Relaxed structures: P63/mmc Dy(0001) on P6/mmm YGa2(0001)

4 cells of Dy(0001) on 3 of YGa2(0001), with [2-1-10] along [1-100]; the film is strained by −0.4% and −0.4% in the plane and +0.4% along its normal. The learned potential PET-MAD placed the film on the substrate, for up to three pairs of terminations. DFT then relaxed up to 6 Å on each side of the interface, with the rest of the substrate held and the rest of the film rigid, and the same atoms of each slab alone.

The interface (Dy20Ga18Y9), relaxed in r2SCAN+rVV10:
47
Lattice="0 7.2119 0 -6.2457 -3.606 0 0 0 38.4" pbc="T T F"
Y -4.172 -0.003 7.279
Y -0.008 -0.003 7.279
Y -2.09 3.603 7.279
Ga -2.085 1.2 9.175
Ga -4.166 2.401 9.182
Ga -0.002 2.401 9.182
Ga -4.167 4.806 9.175
Ga -0.003 4.806 9.175
Ga -2.084 6.006 9.182
Y -4.165 -0.003 11.233
Y -2.083 3.603 11.233
Y -0.001 7.209 11.233
Ga -6.233 1.21 13.107
Ga -2.099 1.208 13.112
Ga -4.165 4.789 13.108
Ga -0.002 2.402 13.31
Ga -2.083 6.008 13.31
Ga -4.166 2.402 13.547
Y -4.167 -0.219 15.343
Y -0.187 0.109 15.341
Y -1.893 3.712 15.342
Ga -4.164 2.402 16.404
Ga 0 2.403 17.394
Ga -2.081 6.009 17.405
Ga -6.058 1.305 17.462
Ga -2.263 1.308 17.454
Ga -4.167 4.593 17.459
Dy -4.16 2.405 19.62
Dy -4.155 -0.852 19.679
Dy -0.743 0.421 19.679
Dy -1.346 4.042 19.683
Dy -2.08 -1.194 22.542
Dy -5.091 4.266 22.548
Dy -5.3 0.676 22.554
Dy -2.085 2.292 22.553
Dy -4.161 -1.194 25.337
Dy -1.038 0.609 25.337
Dy -4.161 2.412 25.337
Dy -1.038 4.215 25.337
Dy -5.199 -2.999 28.206
Dy -2.076 -1.196 28.206
Dy -5.199 0.607 28.206
Dy -2.076 2.41 28.206
Dy -4.158 -1.208 30.958
Dy -1.035 0.596 30.958
Dy -4.158 2.398 30.958
Dy -1.035 4.201 30.958

The strained slab of P63/mmc Dy(0001) alone (Dy20), relaxed in r2SCAN+rVV10:
20
Lattice="0 7.2119 0 -6.2457 -3.606 0 0 0 25.6" pbc="T T F"
Dy -4.168 -1.194 7.262
Dy -1.046 0.607 7.267
Dy -4.169 2.413 7.254
Dy -1.049 4.215 7.262
Dy -5.207 -2.99 9.991
Dy -2.085 -1.187 9.994
Dy -5.209 0.617 9.989
Dy -2.086 2.419 9.991
Dy -4.167 -1.18 12.812
Dy -1.044 0.623 12.812
Dy -4.167 2.426 12.812
Dy -1.044 4.229 12.812
Dy -5.204 -2.985 15.681
Dy -2.081 -1.182 15.681
Dy -5.204 0.621 15.681
Dy -2.081 2.424 15.681
Dy -4.163 -1.193 18.433
Dy -1.041 0.61 18.433
Dy -4.163 2.413 18.433
Dy -1.041 4.216 18.433

The interface (Dy20Ga18Y9), relaxed in r2SCAN+rVV10:
47
Lattice="0 7.2119 0 -6.2457 -3.606 0 0 0 38.4" pbc="T T F"
Ga -2.087 1.198 7.067
Ga -4.168 2.399 7.073
Ga -0.004 2.399 7.073
Ga -4.168 4.804 7.067
Ga -0.005 4.804 7.067
Ga -2.086 6.005 7.073
Y -4.164 -0.003 8.886
Y -2.082 3.603 8.886
Y 0 7.209 8.886
Ga -4.165 -2.405 10.922
Ga -2.083 1.201 10.922
Ga -4.165 2.402 10.937
Ga -0.001 2.402 10.937
Ga -0.001 4.807 10.922
Ga -2.083 6.008 10.937
Y -4.164 0 12.937
Y -2.085 3.604 12.937
Y -0.002 7.21 12.941
Ga -4.165 -2.398 14.973
Ga -6.244 -1.2 15.048
Ga -2.077 1.196 14.983
Ga -0.009 4.803 14.974
Ga -4.172 2.406 15.075
Ga -2.084 6.004 15.063
Y -4.149 0.034 17.005
Y -6.241 3.601 17.009
Y -2.109 3.572 17.01
Dy -4.395 2.515 19.933
Dy -1.52 0.839 20.01
Dy -4.491 -1.239 20.131
Dy -1.177 4.529 20.133
Dy -5.559 -2.907 22.819
Dy -5.453 0.721 22.846
Dy -2.365 2.618 22.82
Dy -2.398 -1.045 22.853
Dy -4.464 -1.053 25.612
Dy -1.341 0.75 25.612
Dy -4.464 2.553 25.612
Dy -1.341 4.356 25.612
Dy -5.502 -2.858 28.481
Dy -2.379 -1.055 28.481
Dy -5.502 0.748 28.481
Dy -2.379 2.551 28.481
Dy -4.461 -1.066 31.233
Dy -1.338 0.737 31.233
Dy -4.461 2.54 31.233
Dy -1.338 4.343 31.233
